Relaxed structures from a DFT study of the etch step (*Si)2(*SiH)Si(OH) + HBr(g) → (*Si)(*SiH)SiBr(OH) + *SiH (HBr breaking the Si-Si back bond) on Si(100)-(2×1), with one OH and one H on each dimer, and every OH on the same side of the row

They can include metastable forms and reference structures, such as a clean host or a free molecule. Learned potentials proposed many of the starting structures, and made any amorphous part.

A slab (BrH25O4Si56), relaxed in r2SCAN+rVV10 with the first 32 atoms held:
86
Lattice="10.8715 0 0 0 10.8715 0 0 0 27.5" pbc="T T F"
H 0.806 0.806 6.005
H 6.239 0.804 6
H 1.912 1.912 6.005
H 7.35 1.914 6
H 3.524 3.524 6.005
H 8.957 3.522 6
H 4.63 4.63 6.005
H 10.068 4.632 6
H 0.804 6.239 6
H 6.242 6.242 6.005
H 7.348 7.348 6.005
H 1.914 7.35 6
H 3.522 8.957 6
H 8.959 8.959 6.005
H 4.632 10.068 6
H 10.066 10.066 6.005
Si 0 0 6.928
Si 5.436 0 6.928
Si 2.718 2.718 6.928
Si 8.154 2.718 6.928
Si 0 5.436 6.928
Si 5.436 5.436 6.928
Si 2.718 8.154 6.928
Si 8.154 8.154 6.928
Si 4.077 1.359 8.287
Si 9.513 1.359 8.287
Si 1.359 4.077 8.287
Si 6.795 4.077 8.287
Si 4.077 6.795 8.287
Si 9.513 6.795 8.287
Si 1.359 9.513 8.287
Si 6.795 9.513 8.287
Si 8.13 0.02 9.643
Si 5.446 2.695 9.642
Si 10.85 2.745 9.644
Si 8.179 5.426 9.646
Si 2.69 5.457 9.645
Si 0.018 8.119 9.641
Si 5.417 8.176 9.646
Si 2.75 10.854 9.641
Si 1.379 1.376 10.914
Si 4.064 4.073 10.926
Si 6.808 6.811 10.934
Si 9.498 9.489 10.913
Si 6.783 1.356 11.071
Si 9.524 4.094 11.08
Si 1.345 6.781 11.086
Si 4.082 9.515 11.08
Si 5.459 5.415 12.214
Si 0.044 10.826 12.174
Si 2.701 2.738 12.282
Si 8.157 8.16 12.294
Si 8.143 2.734 12.438
Si 10.867 5.435 12.525
Si 2.721 8.138 12.454
Si 5.441 10.87 12.491
Si 9.593 1.261 13.577
Si 4.015 1.436 13.729
Si 6.732 4.144 13.725
Si 4.16 6.706 13.663
Si 1.294 9.554 13.707
Si 1.431 4.038 13.826
Si 9.433 6.856 13.787
Si 6.859 9.465 13.794
Si 0.5 2.118 14.826
Si 2.234 0.462 14.921
Si 4.951 3.217 14.948
Si 5.894 7.644 14.95
Si 8.723 10.422 14.916
Si 3.283 4.967 14.992
Si 7.612 5.943 14.965
Si 10.378 8.663 14.958
H 2.537 0.129 16.344
H 5.338 2.839 16.34
O 8.557 0.312 16.413
H 7.899 5.567 16.376
H 10.76 8.371 16.369
O 10.734 2.35 16.458
O 3.07 5.531 16.526
O 5.402 8.082 16.472
H 9.927 1.832 16.658
H 10.692 3.428 16.798
H 2.159 5.451 16.883
H 4.76 7.487 16.879
Br 10.806 5.177 17.092
H 8.146 10.683 17.125

A slab (BrH25O4Si56), relaxed in r2SCAN+rVV10 with the first 32 atoms held:
86
Lattice="10.8715 0 0 0 10.8715 0 0 0 27.5" pbc="T T F"
H 0.806 0.806 6.005
H 6.239 0.804 6
H 1.912 1.912 6.005
H 7.35 1.914 6
H 3.524 3.524 6.005
H 8.957 3.522 6
H 4.63 4.63 6.005
H 10.068 4.632 6
H 0.804 6.239 6
H 6.242 6.242 6.005
H 7.348 7.348 6.005
H 1.914 7.35 6
H 3.522 8.957 6
H 8.959 8.959 6.005
H 4.632 10.068 6
H 10.066 10.066 6.005
Si 0 0 6.928
Si 5.436 0 6.928
Si 2.718 2.718 6.928
Si 8.154 2.718 6.928
Si 0 5.436 6.928
Si 5.436 5.436 6.928
Si 2.718 8.154 6.928
Si 8.154 8.154 6.928
Si 4.077 1.359 8.287
Si 9.513 1.359 8.287
Si 1.359 4.077 8.287
Si 6.795 4.077 8.287
Si 4.077 6.795 8.287
Si 9.513 6.795 8.287
Si 1.359 9.513 8.287
Si 6.795 9.513 8.287
Si 8.132 0.022 9.643
Si 5.458 2.697 9.643
Si 10.849 2.741 9.644
Si 8.176 5.413 9.643
Si 2.693 5.459 9.642
Si 0.022 8.133 9.644
Si 5.414 8.176 9.643
Si 2.737 10.851 9.644
Si 1.354 1.359 10.925
Si 4.073 4.077 10.918
Si 6.794 6.793 10.92
Si 9.512 9.514 10.925
Si 6.799 1.361 11.077
Si 9.516 4.078 11.081
Si 1.357 6.793 11.08
Si 4.076 9.512 11.077
Si 2.726 2.709 12.239
Si 5.44 5.427 12.236
Si 8.168 8.137 12.24
Si 0.003 10.867 12.251
Si 8.16 2.717 12.478
Si 0.004 5.432 12.484
Si 2.721 8.148 12.474
Si 5.444 10.868 12.467
Si 9.577 1.285 13.741
Si 4.023 1.425 13.719
Si 1.438 4.002 13.727
Si 6.729 4.145 13.721
Si 4.146 6.716 13.719
Si 9.448 6.855 13.74
Si 6.868 9.432 13.707
Si 1.29 9.568 13.728
Si 2.235 0.488 14.923
Si 0.526 2.191 14.936
Si 4.943 3.216 14.935
Si 7.64 5.94 14.938
Si 5.93 7.65 14.938
Si 10.371 8.651 14.95
Si 8.643 10.349 14.948
Si 3.226 4.924 14.952
H 2.585 0.149 16.338
H 5.31 2.843 16.335
H 7.977 5.571 16.343
H 10.739 8.295 16.352
O 0.08 2.553 16.523
O 2.714 5.289 16.486
O 5.407 8.052 16.466
O 8.079 10.7 16.476
H 8.633 0.398 17.018
H 3.23 5.931 16.982
H 5.977 8.647 16.963
H 0.82 2.577 17.139
H 10.423 4.242 17.31
Br 10.325 5.319 18.259

A slab (BrH25O4Si56), relaxed in r2SCAN+rVV10 with the first 32 atoms held:
86
Lattice="10.8715 0 0 0 10.8715 0 0 0 27.5" pbc="T T F"
H 0.806 0.806 6.005
H 6.239 0.804 6
H 1.912 1.912 6.005
H 7.35 1.914 6
H 3.524 3.524 6.005
H 8.957 3.522 6
H 4.63 4.63 6.005
H 10.068 4.632 6
H 0.804 6.239 6
H 6.242 6.242 6.005
H 7.348 7.348 6.005
H 1.914 7.35 6
H 3.522 8.957 6
H 8.959 8.959 6.005
H 4.632 10.068 6
H 10.066 10.066 6.005
Si 0 0 6.928
Si 5.436 0 6.928
Si 2.718 2.718 6.928
Si 8.154 2.718 6.928
Si 0 5.436 6.928
Si 5.436 5.436 6.928
Si 2.718 8.154 6.928
Si 8.154 8.154 6.928
Si 4.077 1.359 8.287
Si 9.513 1.359 8.287
Si 1.359 4.077 8.287
Si 6.795 4.077 8.287
Si 4.077 6.795 8.287
Si 9.513 6.795 8.287
Si 1.359 9.513 8.287
Si 6.795 9.513 8.287
Si 2.731 0.005 9.635
Si 8.125 0.025 9.641
Si 5.441 2.7 9.646
Si 8.198 5.407 9.647
Si 2.693 5.452 9.645
Si 0.023 8.116 9.64
Si 5.419 8.174 9.637
Si 10.854 2.742 9.656
Si 4.055 4.071 10.941
Si 6.815 6.792 10.906
Si 9.509 9.5 10.898
Si 1.372 1.384 10.952
Si 4.08 9.544 11.035
Si 6.779 1.365 11.072
Si 9.537 4.08 11.115
Si 1.358 6.777 11.086
Si 5.451 5.432 12.208
Si 8.174 8.136 12.237
Si 0.004 10.844 12.203
Si 2.728 2.726 12.327
Si 2.714 8.2 12.399
Si 8.121 2.729 12.47
Si 5.432 10.863 12.47
Si 0.043 5.421 12.557
Si 9.519 1.225 13.64
Si 4.191 6.824 13.586
Si 6.69 4.16 13.738
Si 9.437 6.849 13.746
Si 6.857 9.42 13.705
Si 1.277 9.557 13.695
Si 4.009 1.381 13.769
Si 1.407 3.933 13.881
H 3.287 5.845 14.25
Si 2.178 0.444 14.942
Si 0.392 2.077 14.913
Si 5.926 7.664 14.949
Si 10.363 8.647 14.934
Si 8.644 10.349 14.92
Si 5.046 3.081 15.042
Si 7.628 5.942 14.953
Si 2.987 4.124 15.702
H 2.505 0.031 16.336
H 5.636 2.554 16.307
H 10.742 8.308 16.338
O 8.316 0.093 16.436
H 7.987 5.57 16.354
O 10.775 2.482 16.468
O 5.548 8.226 16.462
H 10.051 1.949 16.818
O 2.578 2.974 16.808
H 4.911 7.687 16.947
Br 2.907 6.028 16.977
H 7.718 10.452 16.989
H 1.658 2.922 17.114

A slab (BrH25O4Si56), relaxed in r2SCAN+rVV10 with the first 32 atoms held:
86
Lattice="10.8715 0 0 0 10.8715 0 0 0 27.5" pbc="T T F"
H 0.806 0.806 6.005
H 6.239 0.804 6
H 1.912 1.912 6.005
H 7.35 1.914 6
H 3.524 3.524 6.005
H 8.957 3.522 6
H 4.63 4.63 6.005
H 10.068 4.632 6
H 0.804 6.239 6
H 6.242 6.242 6.005
H 7.348 7.348 6.005
H 1.914 7.35 6
H 3.522 8.957 6
H 8.959 8.959 6.005
H 4.632 10.068 6
H 10.066 10.066 6.005
Si 0 0 6.928
Si 5.436 0 6.928
Si 2.718 2.718 6.928
Si 8.154 2.718 6.928
Si 0 5.436 6.928
Si 5.436 5.436 6.928
Si 2.718 8.154 6.928
Si 8.154 8.154 6.928
Si 4.077 1.359 8.287
Si 9.513 1.359 8.287
Si 1.359 4.077 8.287
Si 6.795 4.077 8.287
Si 4.077 6.795 8.287
Si 9.513 6.795 8.287
Si 1.359 9.513 8.287
Si 6.795 9.513 8.287
Si 8.131 0.026 9.642
Si 5.46 2.705 9.644
Si 10.848 2.739 9.644
Si 8.17 5.407 9.643
Si 2.697 5.459 9.645
Si 0.03 8.135 9.641
Si 5.412 8.174 9.643
Si 2.733 10.845 9.644
Si 1.348 1.351 10.925
Si 4.082 4.087 10.928
Si 6.78 6.78 10.921
Si 9.526 9.523 10.913
Si 6.8 1.37 11.077
Si 9.508 4.071 11.081
Si 1.367 6.8 11.081
Si 4.069 9.506 11.078
Si 2.74 2.692 12.218
Si 8.189 8.12 12.194
Si 10.862 0.004 12.271
Si 5.425 5.443 12.282
Si 5.43 0.008 12.45
Si 8.156 2.716 12.499
Si 0.008 5.431 12.459
Si 2.724 8.149 12.5
Si 6.888 9.433 13.619
Si 4.016 1.422 13.729
Si 1.44 3.985 13.665
Si 6.723 4.145 13.747
Si 9.457 6.854 13.715
Si 1.293 9.586 13.739
Si 9.572 1.292 13.785
Si 4.126 6.722 13.803
Si 2.22 0.509 14.947
Si 7.67 5.939 14.942
Si 5.993 7.679 14.887
Si 10.373 8.645 14.938
Si 8.623 10.315 14.928
Si 0.522 2.24 14.957
Si 4.934 3.211 14.958
Si 3.175 4.879 14.974
H 2.593 0.143 16.346
H 8.042 5.612 16.349
H 10.715 8.276 16.344
H 5.299 2.818 16.352
O 7.936 10.532 16.443
O 0.098 2.728 16.484
O 2.513 5.121 16.474
O 5.664 8.285 16.45
H 6.271 8.984 16.741
H 0.658 3.422 16.855
H 8.456 0.127 17.104
H 3.133 5.425 17.16
H 5.389 7.245 17.46
Br 5.1 6.04 18.351

A slab (BrH25O4Si56), relaxed in r2SCAN+rVV10 with the first 32 atoms held:
86
Lattice="10.8715 0 0 0 10.8715 0 0 0 27.5" pbc="T T F"
H 0.806 0.806 6.005
H 6.239 0.804 6
H 1.912 1.912 6.005
H 7.35 1.914 6
H 3.524 3.524 6.005
H 8.957 3.522 6
H 4.63 4.63 6.005
H 10.068 4.632 6
H 0.804 6.239 6
H 6.242 6.242 6.005
H 7.348 7.348 6.005
H 1.914 7.35 6
H 3.522 8.957 6
H 8.959 8.959 6.005
H 4.632 10.068 6
H 10.066 10.066 6.005
Si 0 0 6.928
Si 5.436 0 6.928
Si 2.718 2.718 6.928
Si 8.154 2.718 6.928
Si 0 5.436 6.928
Si 5.436 5.436 6.928
Si 2.718 8.154 6.928
Si 8.154 8.154 6.928
Si 4.077 1.359 8.287
Si 9.513 1.359 8.287
Si 1.359 4.077 8.287
Si 6.795 4.077 8.287
Si 4.077 6.795 8.287
Si 9.513 6.795 8.287
Si 1.359 9.513 8.287
Si 6.795 9.513 8.287
Si 8.132 0.025 9.644
Si 5.464 2.698 9.642
Si 10.847 2.74 9.643
Si 8.169 5.412 9.646
Si 2.696 5.46 9.643
Si 0.023 8.138 9.644
Si 5.413 8.174 9.644
Si 2.737 10.843 9.641
Si 1.351 1.349 10.915
Si 4.086 4.083 10.916
Si 6.785 6.79 10.929
Si 9.518 9.524 10.926
Si 6.801 1.365 11.082
Si 9.505 4.073 11.079
Si 1.361 6.801 11.077
Si 4.074 9.506 11.079
Si 2.742 2.692 12.204
Si 8.172 8.138 12.226
Si 10.869 0.009 12.265
Si 5.429 5.433 12.268
Si 8.16 2.715 12.498
Si 0.001 5.435 12.458
Si 2.721 8.149 12.49
Si 5.438 10.868 12.462
Si 1.441 3.984 13.648
Si 4.015 1.421 13.714
Si 6.722 4.141 13.746
Si 9.454 6.859 13.725
Si 6.888 9.449 13.688
Si 1.292 9.583 13.734
Si 9.589 1.3 13.777
Si 4.123 6.71 13.774
Si 2.219 0.511 14.936
Si 4.931 3.204 14.95
Si 5.977 7.649 14.895
Si 10.373 8.65 14.944
Si 0.529 2.254 14.96
Si 3.177 4.872 14.954
Si 7.668 5.931 14.95
Si 8.658 10.36 14.965
H 2.614 0.137 16.331
H 5.287 2.807 16.343
H 10.738 8.271 16.343
H 8.027 5.602 16.36
O 0.152 2.789 16.478
O 2.516 5.116 16.459
O 5.669 8.11 16.516
O 8.215 10.831 16.491
H 4.983 8.778 16.632
H 0.717 3.502 16.801
H 7.861 10.149 17.068
H 3.15 5.32 17.167
H 5.407 6.924 17.532
Br 5.152 5.746 18.41

A slab (BrH25O4Si56), relaxed in r2SCAN+rVV10 with the first 32 atoms held:
86
Lattice="10.8715 0 0 0 10.8715 0 0 0 27.5" pbc="T T F"
H 0.806 0.806 6.005
H 6.239 0.804 6
H 1.912 1.912 6.005
H 7.35 1.914 6
H 3.524 3.524 6.005
H 8.957 3.522 6
H 4.63 4.63 6.005
H 10.068 4.632 6
H 0.804 6.239 6
H 6.242 6.242 6.005
H 7.348 7.348 6.005
H 1.914 7.35 6
H 3.522 8.957 6
H 8.959 8.959 6.005
H 4.632 10.068 6
H 10.066 10.066 6.005
Si 0 0 6.928
Si 5.436 0 6.928
Si 2.718 2.718 6.928
Si 8.154 2.718 6.928
Si 0 5.436 6.928
Si 5.436 5.436 6.928
Si 2.718 8.154 6.928
Si 8.154 8.154 6.928
Si 4.077 1.359 8.287
Si 9.513 1.359 8.287
Si 1.359 4.077 8.287
Si 6.795 4.077 8.287
Si 4.077 6.795 8.287
Si 9.513 6.795 8.287
Si 1.359 9.513 8.287
Si 6.795 9.513 8.287
Si 8.134 0.024 9.643
Si 5.459 2.707 9.642
Si 10.849 2.736 9.646
Si 8.171 5.404 9.641
Si 2.697 5.463 9.645
Si 0.034 8.136 9.641
Si 5.409 8.175 9.644
Si 2.728 10.845 9.646
Si 1.342 1.345 10.933
Si 4.082 4.09 10.925
Si 6.778 6.775 10.915
Si 9.536 9.528 10.915
Si 6.799 1.37 11.072
Si 9.509 4.071 11.08
Si 1.372 6.809 11.085
Si 4.06 9.501 11.08
Si 2.74 2.693 12.21
Si 8.199 8.111 12.176
Si 5.416 5.452 12.283
Si 10.865 10.869 12.296
Si 5.42 0.01 12.439
Si 8.155 2.712 12.494
Si 0.015 5.433 12.452
Si 2.718 8.158 12.524
Si 6.893 9.433 13.581
Si 4.009 1.421 13.724
Si 1.448 3.992 13.654
Si 6.717 4.139 13.732
Si 9.471 6.86 13.708
Si 9.561 1.296 13.799
Si 4.114 6.722 13.826
Si 1.297 9.592 13.787
Si 6.034 7.653 14.828
Si 4.934 3.203 14.949
Si 7.691 5.92 14.922
Si 8.604 10.303 14.92
Si 2.211 0.541 14.966
Si 0.515 2.264 14.951
Si 3.181 4.869 14.988
Si 10.363 8.646 14.959
H 5.308 2.814 16.341
H 8.022 5.618 16.346
H 2.589 0.252 16.375
H 10.658 8.265 16.37
O 7.841 10.47 16.415
O 0.096 2.773 16.471
O 2.599 5.078 16.516
O 5.797 8.286 16.459
H 6.31 9.096 16.661
H 4.714 8.323 16.799
H 0.68 3.442 16.85
H 2.692 5.983 16.884
Br 2.972 8.21 17.093
H 8.344 10.869 17.132
